Relaxed structures from a DFT study of P substituting for Ru at the coincidence interface of RuAl(110) with Ti-terminated TiN(111)

They can include metastable forms and reference structures, such as a clean host or a free molecule. Learned potentials proposed many of the starting structures, and made any amorphous part.

A periodic cell (Al78N63PRu77Ti84), relaxed in r2SCAN with the first 68 atoms held:
303
Lattice="-2.9827 8.4365 0 -17.8964 -4.2182 0 0.049 0.2962 22.4024" pbc="T T T"
N -12.57 -0.913 18.349
N -15.535 -0.338 18.343
N -14.607 4.693 18.337
N -14.542 -3.151 18.364
N -17.485 -2.55 18.403
N -9.612 -1.518 18.416
N -18.515 0.248 18.357
N -7.617 0.705 18.439
N -10.617 1.309 18.4
N -13.598 1.882 18.378
N -16.556 2.457 18.387
N -19.497 3.048 18.406
N -8.658 3.514 18.415
N -11.647 4.104 18.364
N -3.623 5.074 18.389
N -6.622 5.694 18.447
N -4.571 7.875 18.431
N -4.587 0.071 18.464
N -2.596 2.283 18.455
N -5.631 2.909 18.454
N -9.627 6.313 18.472
Ti -12.896 -2.577 19.523
Ti -15.791 -1.997 19.533
Ti -11.995 2.434 19.497
Ti -0.883 2.808 19.515
Ti -14.958 3.036 19.514
Ti -12.997 5.222 19.54
Ti -4.922 6.165 19.546
Ti -7.98 -0.923 19.558
Ti -10.929 -0.317 19.562
Ti -13.887 0.222 19.587
Ti -2.849 0.608 19.623
Ti -16.855 0.752 19.596
Ti -5.904 1.201 19.615
Ti -8.972 1.828 19.593
Ti -3.946 3.429 19.582
Ti -17.883 3.623 19.553
Ti -7.011 4.033 19.61
Ti -10.038 4.619 19.611
Ti -1.94 5.539 19.564
Ti -7.95 6.827 19.589
Ti -2.895 8.449 19.572
Ru -15.34 4.634 21.64
Ru -18.453 4.808 21.649
Ru -12.335 0.42 21.672
Ru -9.36 0.365 21.673
Ru -15.378 0.53 21.69
Ru -18.414 0.641 21.697
Ru -0.652 0.641 21.748
Ru -12.19 4.625 21.726
Ru -3.452 4.836 21.716
Ru -6.486 0.363 21.788
Ru -9.165 4.659 21.817
Ru -6.302 4.822 21.774
Al -10.859 -1.746 21.929
Al -13.932 -1.593 21.899
Al -17.003 -1.483 21.92
Ru -3.638 0.549 21.852
Al -13.752 2.548 21.922
Al -10.732 2.527 21.921
Al -16.845 2.63 21.941
Al -7.798 2.546 21.99
Al -4.996 2.647 22.024
Al -2.088 2.718 21.974
Al -19.919 2.755 21.967
Al -10.791 6.669 22.092
Al -4.99 6.977 22.1
Al -7.888 6.814 22.215
Al -16.955 -3.96 1.533
Ru -15.45 -1.886 1.528
Ru -12.424 -1.943 1.52
Al -10.903 0.147 1.517
Al -16.934 0.239 1.509
Al -13.905 0.179 1.498
Ru -15.396 2.298 1.538
Al -16.922 4.427 1.481
Al -13.885 4.371 1.498
Al -2.03 4.476 1.546
Ru -9.426 -1.971 1.595
Ru -18.443 -1.849 1.587
Al -7.953 0.164 1.608
Al -2.045 0.261 1.625
Ru -12.38 2.26 1.554
Ru -9.411 2.265 1.599
Ru -6.46 2.3 1.648
Ru -3.51 2.346 1.636
Ru -18.426 2.352 1.558
Al -10.876 4.355 1.595
Al -4.965 4.444 1.625
Ru -3.507 6.591 1.639
Al -5.016 0.209 1.685
Al -7.897 4.395 1.661
Ru -9.436 6.483 1.728
Ru -6.455 6.557 1.736
Al -13.934 -1.917 3.621
Ru -18.415 0.208 3.649
Ru -15.42 0.196 3.611
Ru -12.412 0.181 3.626
Ru -18.406 4.421 3.627
Ru -15.419 4.401 3.6
Ru -12.421 4.382 3.649
Al -16.918 -1.905 3.678
Al -10.931 -1.935 3.665
Ru -9.435 0.173 3.689
Ru -0.508 0.216 3.697
Al -19.891 2.319 3.722
Al -16.917 2.304 3.656
Al -13.912 2.288 3.659
Al -10.913 2.283 3.714
Al -2.005 2.317 3.744
Ru -9.426 4.388 3.729
Ru -3.483 4.43 3.713
Ru -6.477 0.189 3.76
Ru -3.488 0.212 3.759
Al -7.95 2.292 3.771
Al -4.978 2.309 3.787
Ru -6.45 4.414 3.754
Al -10.944 6.499 3.76
Al -7.942 6.522 3.818
Al -4.962 6.535 3.809
Ru -12.447 -1.92 5.718
Al -16.913 0.172 5.715
Al -13.921 0.193 5.691
Al -16.906 4.391 5.719
Al -13.944 4.401 5.704
Ru -18.385 -1.942 5.823
Ru -15.403 -1.938 5.752
Ru -9.446 -1.932 5.814
Al -10.914 0.184 5.762
Al -1.979 0.18 5.847
Ru -18.395 2.277 5.803
Ru -15.433 2.287 5.753
Ru -12.434 2.298 5.778
Al -19.871 4.394 5.775
Al -10.925 4.403 5.778
Al -1.98 4.39 5.798
Al -7.979 0.19 5.872
Al -4.971 0.201 5.88
Ru -9.443 2.282 5.874
Ru -6.47 2.301 5.908
Ru -3.472 2.292 5.884
Al -7.971 4.408 5.858
Al -4.967 4.403 5.855
Ru -9.439 6.535 5.858
Ru -6.46 6.518 5.901
Ru -3.461 6.502 5.868
Al -13.863 -1.934 7.817
Al -10.983 -1.936 7.75
Ru -15.407 0.132 7.793
Ru -12.415 0.208 7.815
Al -13.991 2.275 7.832
Ru -12.468 4.384 7.843
Al -16.833 -1.992 7.896
Ru -18.36 0.115 7.891
Ru -0.445 0.132 7.936
Al -16.908 2.249 7.886
Al -10.963 2.332 7.902
Ru -18.352 4.367 7.876
Ru -15.406 4.406 7.85
Ru -3.45 4.371 7.949
Al -10.94 6.531 7.878
Ru -6.493 0.211 8.015
Ru -3.458 0.172 7.993
Al -19.842 2.24 7.971
Al -1.937 2.239 7.987
Al -8.004 2.334 8.013
Al -4.961 2.296 8.022
Ru -6.49 4.426 7.973
Ru -9.513 4.461 7.971
Al -7.985 6.545 8.002
Al -4.951 6.49 7.999
Ru -9.479 0.139 8.09
Al -13.91 0.193 9.712
Al -16.81 0.009 9.838
Al -11.143 0.555 9.914
Al -19.718 4.298 9.943
Al -16.827 4.322 9.881
Al -14.086 4.401 9.89
Al -1.847 0.083 9.997
Al -4.935 0.201 10.027
Al -1.915 4.272 9.95
Al -4.968 4.441 9.962
Al -11.105 4.469 9.96
Al -8.099 4.514 9.999
Ru -15.081 -1.986 10.097
Ru -12.038 -1.747 10.141
Al -7.883 0.475 10.066
Ru -15.527 2.168 10.141
Ru -12.698 2.438 10.089
Ru -18.159 -2.061 10.177
Ru -18.375 2.166 10.198
Ru -9.608 2.428 10.191
Ru -3.426 6.4 10.214
Ru -6.497 6.512 10.221
Ru -9.619 6.623 10.224
Ru -3.373 2.227 10.268
Ru -6.441 2.471 10.278
P -9.502 -1.492 10.364
Ti -12.963 -2.572 12.283
Ti -15.999 -1.975 12.295
Ti -13.904 0.255 12.329
Ti -11.804 2.447 12.304
Ti -1.04 2.832 12.344
Ti -14.835 3.035 12.303
Ti -17.895 3.647 12.332
Ti -12.9 5.245 12.304
Ti -2.001 5.743 12.347
Ti -4.984 6.31 12.321
Ti -7.95 6.829 12.333
Ti -7.903 -1.032 12.401
Ti -10.87 -0.435 12.401
Ti -3.067 0.622 12.377
Ti -16.925 0.905 12.368
Ti -5.96 1.208 12.395
Ti -8.843 1.836 12.401
Ti -3.953 3.439 12.359
Ti -6.88 4.027 12.397
Ti -9.85 4.629 12.423
Ti -3.059 8.476 12.398
N -12.213 0.756 13.45
N -16.262 -3.651 13.458
N -11.241 -2.074 13.486
N -14.264 -1.439 13.454
N -17.269 -0.808 13.487
N -9.243 0.139 13.524
N -1.372 1.176 13.51
N -15.221 1.378 13.472
N -4.313 1.774 13.55
N -18.218 1.993 13.526
N -10.2 2.96 13.549
N -13.181 3.561 13.482
N -2.339 4.015 13.505
N -16.208 4.168 13.451
N -5.282 4.604 13.525
N -8.242 5.178 13.539
N -11.24 5.756 13.501
N -6.283 -0.46 13.569
N -7.229 2.371 13.58
N -3.326 6.814 13.556
N -6.309 7.396 13.569
Ti -14.591 -3.123 14.641
Ti -17.564 -2.512 14.684
Ti -9.571 -1.548 14.724
Ti -12.573 -0.925 14.668
Ti -15.574 -0.312 14.667
Ti -18.57 0.309 14.702
Ti -10.57 1.293 14.707
Ti -13.545 1.874 14.655
Ti -2.644 2.302 14.72
Ti -16.535 2.505 14.676
Ti -19.528 3.123 14.705
Ti -11.571 4.109 14.714
Ti -14.57 4.714 14.66
Ti -3.639 5.139 14.715
Ti -6.621 5.714 14.727
Ti -9.586 6.297 14.727
Ti -4.634 7.937 14.746
Ti -4.646 0.088 14.77
Ti -7.615 0.688 14.759
Ti -5.607 2.901 14.758
Ti -8.575 3.508 14.768
N -12.909 -2.6 15.909
N -15.885 -1.998 15.922
N -10.923 -0.388 15.936
N -13.902 0.214 15.907
N -16.881 0.814 15.927
N -11.916 2.422 15.933
N -14.895 3.02 15.913
N -17.875 3.631 15.93
N -12.914 5.238 15.936
N -7.935 -0.988 15.984
N -2.974 0.626 15.992
N -5.948 1.23 16.01
N -8.93 1.828 15.985
N -0.977 2.827 15.954
N -3.963 3.435 15.982
N -6.944 4.046 16
N -9.928 4.645 15.983
N -1.972 5.642 15.957
N -4.959 6.252 15.985
N -7.939 6.851 16.004
N -2.966 8.456 15.959
Ti -14.216 -1.462 17.147
Ti -13.266 3.56 17.145
Ti -11.244 -2.055 17.175
Ti -17.207 -0.874 17.168
Ti -6.281 -0.45 17.242
Ti -9.283 0.166 17.22
Ti -12.263 0.76 17.183
Ti -1.291 1.142 17.227
Ti -15.224 1.348 17.19
Ti -18.198 1.924 17.197
Ti -7.273 2.358 17.24
Ti -10.273 2.964 17.192
Ti -2.314 3.943 17.207
Ti -16.232 4.164 17.157
Ti -5.303 4.567 17.238
Ti -19.194 4.76 17.192
Ti -11.267 5.782 17.228
Ti -3.27 6.756 17.212
Ti -6.263 7.38 17.248
Ti -4.268 1.756 17.271
Ti -8.295 5.195 17.26

A periodic cell (Al78N63PRu77Ti84), relaxed in r2SCAN with the first 68 atoms held:
303
Lattice="-2.9827 8.4365 0 -17.8964 -4.2182 0 0.049 0.2962 22.4024" pbc="T T T"
N -12.57 -0.913 18.349
N -15.535 -0.338 18.343
N -14.607 4.693 18.337
N -14.542 -3.151 18.364
N -17.485 -2.55 18.403
N -9.612 -1.518 18.416
N -18.515 0.248 18.357
N -7.617 0.705 18.439
N -10.617 1.309 18.4
N -13.598 1.882 18.378
N -16.556 2.457 18.387
N -19.497 3.048 18.406
N -8.658 3.514 18.415
N -11.647 4.104 18.364
N -3.623 5.074 18.389
N -6.622 5.694 18.447
N -4.571 7.875 18.431
N -4.587 0.071 18.464
N -2.596 2.283 18.455
N -5.631 2.909 18.454
N -9.627 6.313 18.472
Ti -12.896 -2.577 19.523
Ti -15.791 -1.997 19.533
Ti -11.995 2.434 19.497
Ti -0.883 2.808 19.515
Ti -14.958 3.036 19.514
Ti -12.997 5.222 19.54
Ti -4.922 6.165 19.546
Ti -7.98 -0.923 19.558
Ti -10.929 -0.317 19.562
Ti -13.887 0.222 19.587
Ti -2.849 0.608 19.623
Ti -16.855 0.752 19.596
Ti -5.904 1.201 19.615
Ti -8.972 1.828 19.593
Ti -3.946 3.429 19.582
Ti -17.883 3.623 19.553
Ti -7.011 4.033 19.61
Ti -10.038 4.619 19.611
Ti -1.94 5.539 19.564
Ti -7.95 6.827 19.589
Ti -2.895 8.449 19.572
Ru -15.34 4.634 21.64
Ru -18.453 4.808 21.649
Ru -12.335 0.42 21.672
Ru -9.36 0.365 21.673
Ru -15.378 0.53 21.69
Ru -18.414 0.641 21.697
Ru -0.652 0.641 21.748
Ru -12.19 4.625 21.726
Ru -3.452 4.836 21.716
Ru -6.486 0.363 21.788
Ru -9.165 4.659 21.817
Ru -6.302 4.822 21.774
Al -10.859 -1.746 21.929
Al -13.932 -1.593 21.899
Al -17.003 -1.483 21.92
Ru -3.638 0.549 21.852
Al -13.752 2.548 21.922
Al -10.732 2.527 21.921
Al -16.845 2.63 21.941
Al -7.798 2.546 21.99
Al -4.996 2.647 22.024
Al -2.088 2.718 21.974
Al -19.919 2.755 21.967
Al -10.791 6.669 22.092
Al -4.99 6.977 22.1
Al -7.888 6.814 22.215
Al -16.958 -3.944 1.53
Ru -15.448 -1.872 1.532
Ru -12.422 -1.927 1.522
Al -13.908 0.193 1.496
Al -10.904 0.162 1.51
Al -16.935 0.253 1.512
Ru -15.395 2.313 1.534
Ru -12.378 2.277 1.548
Al -16.917 4.442 1.482
Al -13.88 4.386 1.496
Al -2.03 4.492 1.547
Ru -9.425 -1.953 1.599
Ru -18.444 -1.83 1.587
Al -7.953 0.182 1.604
Al -2.046 0.277 1.622
Ru -9.411 2.284 1.599
Ru -6.46 2.319 1.647
Ru -18.425 2.368 1.552
Ru -3.509 2.364 1.635
Al -10.879 4.372 1.598
Al -4.964 4.461 1.628
Ru -3.509 6.608 1.632
Al -5.013 0.227 1.68
Al -7.899 4.411 1.664
Ru -9.438 6.501 1.735
Ru -6.462 6.574 1.736
Al -13.92 -1.89 3.643
Ru -15.421 0.219 3.614
Ru -12.412 0.203 3.617
Al -16.914 2.339 3.641
Al -13.897 2.315 3.631
Ru -15.399 4.432 3.599
Ru -18.404 4.458 3.617
Al -16.925 -1.873 3.686
Al -10.928 -1.9 3.678
Ru -18.419 0.241 3.656
Ru -9.437 0.207 3.677
Ru -0.517 0.253 3.691
Al -10.919 2.317 3.703
Al -19.895 2.357 3.703
Ru -12.419 4.42 3.658
Ru -9.434 4.426 3.736
Ru -3.48 4.458 3.719
Ru -6.472 0.217 3.751
Ru -3.491 0.24 3.757
Al -7.949 2.324 3.763
Al -4.974 2.34 3.786
Al -2.005 2.349 3.75
Ru -6.454 4.442 3.757
Al -10.949 6.537 3.779
Al -7.951 6.552 3.838
Al -4.972 6.564 3.79
Al -16.924 0.226 5.726
Al -13.925 0.216 5.685
Al -10.926 0.24 5.74
Ru -15.396 2.331 5.709
Al -19.9 4.444 5.746
Al -16.882 4.442 5.686
Al -13.921 4.455 5.736
Ru -18.394 -1.87 5.845
Ru -15.406 -1.891 5.757
Ru -12.412 -1.875 5.757
Ru -9.451 -1.867 5.835
Al -7.964 0.24 5.835
Al -1.97 0.23 5.843
Ru -18.4 2.34 5.782
Ru -12.438 2.35 5.767
Ru -9.452 2.358 5.848
Al -1.973 4.439 5.826
Al -10.954 4.457 5.807
Ru -3.485 6.537 5.827
Al -4.97 0.232 5.874
Ru -6.47 2.342 5.897
Ru -3.474 2.331 5.893
Al -4.966 4.435 5.863
Al -7.96 4.457 5.865
Ru -9.46 6.568 5.898
Ru -6.454 6.557 5.903
Al -16.86 2.347 7.731
Al -13.864 -1.859 7.819
Ru -15.439 0.207 7.802
Ru -12.446 0.285 7.79
Al -19.88 2.311 7.846
Al -13.989 2.352 7.824
Ru -18.358 4.455 7.814
Al -16.875 -1.927 7.884
Al -10.939 -1.834 7.903
Ru -0.43 0.161 7.947
Ru -9.472 0.295 7.92
Al -11.008 2.403 7.912
Ru -15.425 4.448 7.851
Ru -12.477 4.481 7.906
Ru -3.441 0.202 7.989
Ru -18.356 0.251 8.016
Ru -6.474 0.257 7.986
Al -4.962 2.328 8.022
Al -1.932 2.287 7.987
Al -7.993 2.385 8.012
Ru -3.432 4.42 7.979
Ru -9.501 4.489 7.963
Ru -6.472 4.456 7.984
Al -4.93 6.517 7.988
Al -10.975 6.606 8.002
Al -7.963 6.57 8.014
Al -13.962 0.236 9.705
Al -11.055 0.408 9.828
Al -16.727 -0.12 9.895
Al -19.725 4.357 9.917
Al -16.765 4.466 9.865
Al -14.027 4.54 9.912
Al -1.822 0.081 10.011
Al -4.931 0.182 10.014
Al -7.984 0.371 9.987
Al -1.988 4.178 10.013
Al -4.961 4.423 9.983
Al -11.121 4.527 9.991
Al -8.078 4.504 9.991
Ru -15.168 -2.019 10.064
Ru -12.35 -1.725 10.124
Ru -15.803 2.192 10.135
Ru -12.774 2.397 10.118
Ru -18.22 -2.035 10.175
Ru -9.481 -1.733 10.241
Ru -9.673 2.436 10.192
Ru -3.289 6.413 10.199
Ru -6.411 6.517 10.22
Ru -9.485 6.627 10.239
P -18.324 1.982 10.317
Ru -3.425 2.189 10.272
Ru -6.493 2.426 10.274
Ti -12.955 -2.592 12.299
Ti -16.011 -1.997 12.294
Ti -7.926 -1.069 12.349
Ti -13.896 0.216 12.327
Ti -11.815 2.431 12.301
Ti -14.848 3.007 12.288
Ti -17.892 3.615 12.304
Ti -12.876 5.217 12.318
Ti -4.967 6.3 12.32
Ti -7.946 6.825 12.328
Ti -10.873 -0.465 12.353
Ti -3.056 0.608 12.383
Ti -16.944 0.874 12.391
Ti -5.952 1.191 12.391
Ti -8.843 1.831 12.375
Ti -1.039 2.827 12.379
Ti -3.953 3.423 12.371
Ti -6.872 4.015 12.398
Ti -9.847 4.616 12.415
Ti -1.988 5.712 12.393
Ti -3.045 8.47 12.414
N -14.27 -1.46 13.449
N -12.214 0.736 13.438
N -11.243 -2.091 13.472
N -17.262 -0.828 13.505
N -9.242 0.133 13.495
N -1.372 1.162 13.526
N -15.225 1.356 13.46
N -18.215 1.978 13.537
N -10.197 2.948 13.545
N -13.196 3.535 13.49
N -2.343 4.003 13.53
N -16.219 4.138 13.45
N -5.28 4.595 13.532
N -19.234 4.766 13.464
N -8.239 5.168 13.533
N -11.224 5.741 13.51
N -6.282 -0.475 13.561
N -4.31 1.764 13.556
N -7.23 2.358 13.573
N -3.318 6.8 13.56
N -6.296 7.383 13.572
Ti -14.588 -3.139 14.638
Ti -17.558 -2.528 14.694
Ti -9.576 -1.55 14.696
Ti -12.573 -0.935 14.675
Ti -15.569 -0.326 14.675
Ti -18.569 0.298 14.722
Ti -7.614 0.671 14.741
Ti -10.569 1.272 14.689
Ti -13.549 1.858 14.652
Ti -2.645 2.289 14.731
Ti -16.542 2.489 14.678
Ti -19.524 3.11 14.71
Ti -11.569 4.089 14.723
Ti -14.566 4.696 14.672
Ti -3.647 5.127 14.728
Ti -6.618 5.703 14.724
Ti -9.577 6.292 14.729
Ti -4.643 0.079 14.77
Ti -5.611 2.889 14.761
Ti -8.575 3.495 14.762
Ti -4.63 7.924 14.753
N -12.908 -2.609 15.906
N -15.881 -2.009 15.924
N -10.922 -0.393 15.932
N -13.903 0.204 15.909
N -16.879 0.806 15.933
N -11.915 2.411 15.929
N -14.898 3.01 15.912
N -17.874 3.622 15.93
N -12.914 5.231 15.933
N -7.935 -0.993 15.977
N -2.972 0.619 15.995
N -5.949 1.22 16.006
N -8.93 1.818 15.976
N -0.976 2.818 15.961
N -3.965 3.427 15.987
N -6.945 4.039 15.999
N -9.928 4.638 15.978
N -1.971 5.636 15.965
N -4.959 6.245 15.991
N -7.936 6.845 16.004
N -2.963 8.447 15.964
Ti -14.212 -1.466 17.147
Ti -13.267 3.556 17.148
Ti -11.241 -2.058 17.17
Ti -17.205 -0.876 17.173
Ti -6.282 -0.452 17.24
Ti -9.282 0.163 17.212
Ti -12.262 0.759 17.18
Ti -1.29 1.139 17.23
Ti -15.222 1.345 17.19
Ti -18.196 1.921 17.202
Ti -7.273 2.354 17.239
Ti -10.273 2.961 17.19
Ti -2.315 3.94 17.214
Ti -16.23 4.161 17.155
Ti -5.305 4.563 17.239
Ti -19.193 4.757 17.194
Ti -11.27 5.779 17.221
Ti -3.269 6.753 17.218
Ti -6.266 7.376 17.246
Ti -4.27 1.752 17.273
Ti -8.297 5.192 17.257

A periodic cell (Al78N63PRu77Ti84), relaxed in r2SCAN with the first 68 atoms held:
303
Lattice="-2.9827 8.4365 0 -17.8964 -4.2182 0 0.049 0.2962 22.4024" pbc="T T T"
N -12.57 -0.913 18.349
N -15.535 -0.338 18.343
N -14.607 4.693 18.337
N -14.542 -3.151 18.364
N -17.485 -2.55 18.403
N -9.612 -1.518 18.416
N -18.515 0.248 18.357
N -7.617 0.705 18.439
N -10.617 1.309 18.4
N -13.598 1.882 18.378
N -16.556 2.457 18.387
N -19.497 3.048 18.406
N -8.658 3.514 18.415
N -11.647 4.104 18.364
N -3.623 5.074 18.389
N -6.622 5.694 18.447
N -4.571 7.875 18.431
N -4.587 0.071 18.464
N -2.596 2.283 18.455
N -5.631 2.909 18.454
N -9.627 6.313 18.472
Ti -12.896 -2.577 19.523
Ti -15.791 -1.997 19.533
Ti -11.995 2.434 19.497
Ti -0.883 2.808 19.515
Ti -14.958 3.036 19.514
Ti -12.997 5.222 19.54
Ti -4.922 6.165 19.546
Ti -7.98 -0.923 19.558
Ti -10.929 -0.317 19.562
Ti -13.887 0.222 19.587
Ti -2.849 0.608 19.623
Ti -16.855 0.752 19.596
Ti -5.904 1.201 19.615
Ti -8.972 1.828 19.593
Ti -3.946 3.429 19.582
Ti -17.883 3.623 19.553
Ti -7.011 4.033 19.61
Ti -10.038 4.619 19.611
Ti -1.94 5.539 19.564
Ti -7.95 6.827 19.589
Ti -2.895 8.449 19.572
Ru -15.34 4.634 21.64
Ru -18.453 4.808 21.649
Ru -12.335 0.42 21.672
Ru -9.36 0.365 21.673
Ru -15.378 0.53 21.69
Ru -18.414 0.641 21.697
Ru -0.652 0.641 21.748
Ru -12.19 4.625 21.726
Ru -3.452 4.836 21.716
Ru -6.486 0.363 21.788
Ru -9.165 4.659 21.817
Ru -6.302 4.822 21.774
Al -10.859 -1.746 21.929
Al -13.932 -1.593 21.899
Al -17.003 -1.483 21.92
Ru -3.638 0.549 21.852
Al -13.752 2.548 21.922
Al -10.732 2.527 21.921
Al -16.845 2.63 21.941
Al -7.798 2.546 21.99
Al -4.996 2.647 22.024
Al -2.088 2.718 21.974
Al -19.919 2.755 21.967
Al -10.791 6.669 22.092
Al -4.99 6.977 22.1
Al -7.888 6.814 22.215
Al -16.964 -3.941 1.523
Ru -15.45 -1.866 1.527
Ru -12.426 -1.922 1.52
Al -13.91 0.197 1.499
Al -10.91 0.167 1.515
Al -16.934 0.256 1.511
Ru -15.397 2.319 1.539
Al -16.918 4.444 1.482
Al -13.886 4.39 1.503
Al -2.037 4.495 1.54
Ru -9.431 -1.949 1.597
Ru -18.451 -1.827 1.579
Al -7.965 0.186 1.612
Al -2.055 0.279 1.62
Ru -12.386 2.281 1.556
Ru -9.419 2.289 1.604
Ru -6.47 2.324 1.648
Ru -18.429 2.372 1.554
Ru -3.517 2.367 1.631
Al -10.886 4.376 1.599
Al -4.973 4.463 1.622
Ru -3.515 6.61 1.635
Al -5.023 0.231 1.677
Al -7.91 4.416 1.668
Ru -9.443 6.507 1.733
Ru -6.466 6.578 1.74
Al -13.926 -1.886 3.627
Ru -18.43 0.247 3.641
Ru -15.421 0.231 3.617
Ru -12.42 0.213 3.629
Ru -15.417 4.432 3.603
Ru -18.419 4.458 3.61
Al -16.939 -1.865 3.651
Al -10.939 -1.899 3.671
Ru -9.459 0.217 3.693
Ru -0.524 0.251 3.683
Al -16.924 2.341 3.652
Al -13.912 2.325 3.665
Al -10.932 2.326 3.717
Al -19.907 2.356 3.714
Al -2.02 2.353 3.735
Ru -12.426 4.423 3.663
Ru -9.45 4.435 3.74
Ru -3.496 4.466 3.707
Ru -6.485 0.229 3.752
Ru -3.505 0.245 3.755
Al -7.965 2.335 3.771
Al -4.987 2.348 3.78
Ru -6.464 4.454 3.754
Al -10.957 6.549 3.769
Al -7.967 6.56 3.839
Al -4.974 6.573 3.807
Ru -15.44 -1.878 5.71
Al -16.937 0.231 5.704
Al -13.905 0.229 5.711
Ru -15.439 2.329 5.746
Al -16.933 4.446 5.684
Al -13.916 4.452 5.72
Ru -18.403 -1.89 5.804
Ru -12.431 -1.888 5.751
Ru -9.458 -1.84 5.816
Al -10.968 0.248 5.784
Al -1.99 0.231 5.836
Al -7.975 0.268 5.843
Ru -18.417 2.333 5.787
Ru -12.444 2.337 5.807
Al -19.896 4.444 5.752
Al -2.001 4.441 5.79
Al -10.984 4.47 5.818
Al -4.993 0.247 5.879
Ru -3.489 2.338 5.879
Ru -9.472 2.374 5.867
Ru -6.479 2.365 5.897
Al -7.982 4.473 5.857
Al -4.973 4.457 5.851
Ru -9.484 6.587 5.897
Ru -6.473 6.572 5.906
Ru -3.479 6.553 5.863
Al -13.944 -1.898 7.705
Al -10.968 -1.842 7.822
Ru -15.417 0.213 7.772
Al -13.972 2.374 7.828
Ru -15.449 4.426 7.798
Al -16.848 -1.905 7.859
Ru -18.387 0.177 7.877
Ru -0.454 0.203 7.924
Ru -9.507 0.317 7.942
Al -16.951 2.306 7.865
Al -11.022 2.452 7.93
Ru -18.385 4.445 7.853
Ru -12.525 4.535 7.937
Al -8.041 -1.788 7.998
Ru -12.451 0.224 7.969
Ru -3.46 0.232 7.985
Ru -6.506 0.288 8.004
Al -19.87 2.299 7.956
Al -4.974 2.349 8.026
Al -1.942 2.298 7.976
Al -8 2.422 8.008
Ru -3.468 4.418 7.953
Ru -9.523 4.547 7.961
Ru -6.492 4.491 7.965
Al -7.993 6.618 8.012
Al -4.952 6.55 8.004
Al -14.091 0.506 9.74
Al -16.834 0.153 9.796
Al -16.924 4.382 9.827
Al -10.929 0.658 9.927
Al -1.925 4.318 9.945
Al -19.742 4.376 9.929
Al -14.116 4.557 9.925
Al -4.933 0.248 10.013
Al -1.827 0.154 9.992
Al -8.041 0.407 10.009
Al -4.999 4.459 9.971
Al -11.144 4.636 10.002
Al -8.057 4.612 9.978
Ru -14.933 -1.816 10.096
Ru -15.592 2.366 10.123
Ru -12.68 2.505 10.119
Ru -18.095 -1.958 10.158
Ru -9.763 -1.682 10.209
Ru -18.429 2.244 10.193
Ru -9.567 2.611 10.211
Ru -3.44 6.445 10.214
Ru -6.474 6.577 10.223
Ru -9.583 6.7 10.243
P -12.391 -1.252 10.331
Ru -3.351 2.264 10.264
Ru -6.482 2.452 10.274
Ti -12.91 -2.619 12.314
Ti -15.983 -1.997 12.275
Ti -13.872 0.196 12.333
Ti -11.789 2.42 12.322
Ti -1.04 2.819 12.338
Ti -14.807 3.025 12.307
Ti -17.865 3.619 12.322
Ti -12.836 5.189 12.345
Ti -4.978 6.306 12.32
Ti -7.947 6.834 12.331
Ti -7.903 -1.065 12.375
Ti -10.847 -0.466 12.384
Ti -3.065 0.616 12.383
Ti -16.912 0.88 12.369
Ti -5.968 1.197 12.387
Ti -8.846 1.82 12.395
Ti -3.955 3.43 12.358
Ti -6.884 4.017 12.388
Ti -9.836 4.607 12.419
Ti -1.997 5.728 12.353
Ti -3.038 8.461 12.396
N -19.223 4.767 13.45
N -11.235 -2.102 13.472
N -14.232 -1.473 13.454
N -17.255 -0.83 13.478
N -9.235 0.126 13.519
N -12.209 0.723 13.458
N -1.364 1.165 13.502
N -15.205 1.35 13.464
N -4.316 1.768 13.545
N -18.207 1.976 13.519
N -13.171 3.531 13.513
N -2.336 4.003 13.505
N -16.187 4.139 13.456
N -5.282 4.597 13.521
N -8.238 5.172 13.536
N -11.214 5.739 13.52
N -6.286 -0.471 13.567
N -7.232 2.36 13.575
N -10.187 2.945 13.56
N -3.316 6.804 13.554
N -6.303 7.392 13.57
Ti -14.585 -3.136 14.641
Ti -17.556 -2.527 14.676
Ti -9.579 -1.556 14.696
Ti -12.564 -0.946 14.695
Ti -15.56 -0.338 14.662
Ti -18.564 0.292 14.699
Ti -7.619 0.673 14.749
Ti -10.56 1.271 14.708
Ti -13.539 1.858 14.66
Ti -2.64 2.295 14.715
Ti -16.527 2.483 14.677
Ti -19.516 3.111 14.7
Ti -11.554 4.089 14.736
Ti -14.562 4.694 14.689
Ti -3.638 5.131 14.714
Ti -6.612 5.71 14.722
Ti -9.576 6.29 14.735
Ti -4.627 7.931 14.743
Ti -4.644 0.083 14.768
Ti -5.606 2.893 14.754
Ti -8.569 3.496 14.764
N -12.904 -2.613 15.911
N -15.881 -2.01 15.919
N -10.916 -0.398 15.941
N -13.901 0.199 15.91
N -16.874 0.803 15.92
N -11.91 2.408 15.939
N -14.89 3.005 15.917
N -17.868 3.619 15.928
N -12.905 5.231 15.943
N -7.932 -0.994 15.983
N -2.97 0.622 15.99
N -5.947 1.225 16.007
N -8.925 1.82 15.985
N -0.973 2.819 15.95
N -3.962 3.429 15.98
N -6.94 4.042 15.998
N -9.92 4.639 15.986
N -1.967 5.634 15.954
N -4.955 6.248 15.985
N -7.934 6.849 16.006
N -2.96 8.449 15.956
Ti -11.237 -2.059 17.178
Ti -14.213 -1.469 17.15
Ti -17.205 -0.878 17.165
Ti -6.276 -0.45 17.245
Ti -9.279 0.161 17.217
Ti -12.26 0.757 17.186
Ti -1.289 1.14 17.226
Ti -15.222 1.342 17.189
Ti -18.198 1.92 17.198
Ti -7.269 2.355 17.241
Ti -10.271 2.962 17.191
Ti -13.264 3.555 17.153
Ti -2.313 3.94 17.206
Ti -16.23 4.159 17.155
Ti -5.302 4.564 17.237
Ti -19.193 4.756 17.192
Ti -11.266 5.781 17.227
Ti -3.269 6.754 17.211
Ti -6.263 7.377 17.244
Ti -4.267 1.754 17.27
Ti -8.294 5.193 17.257
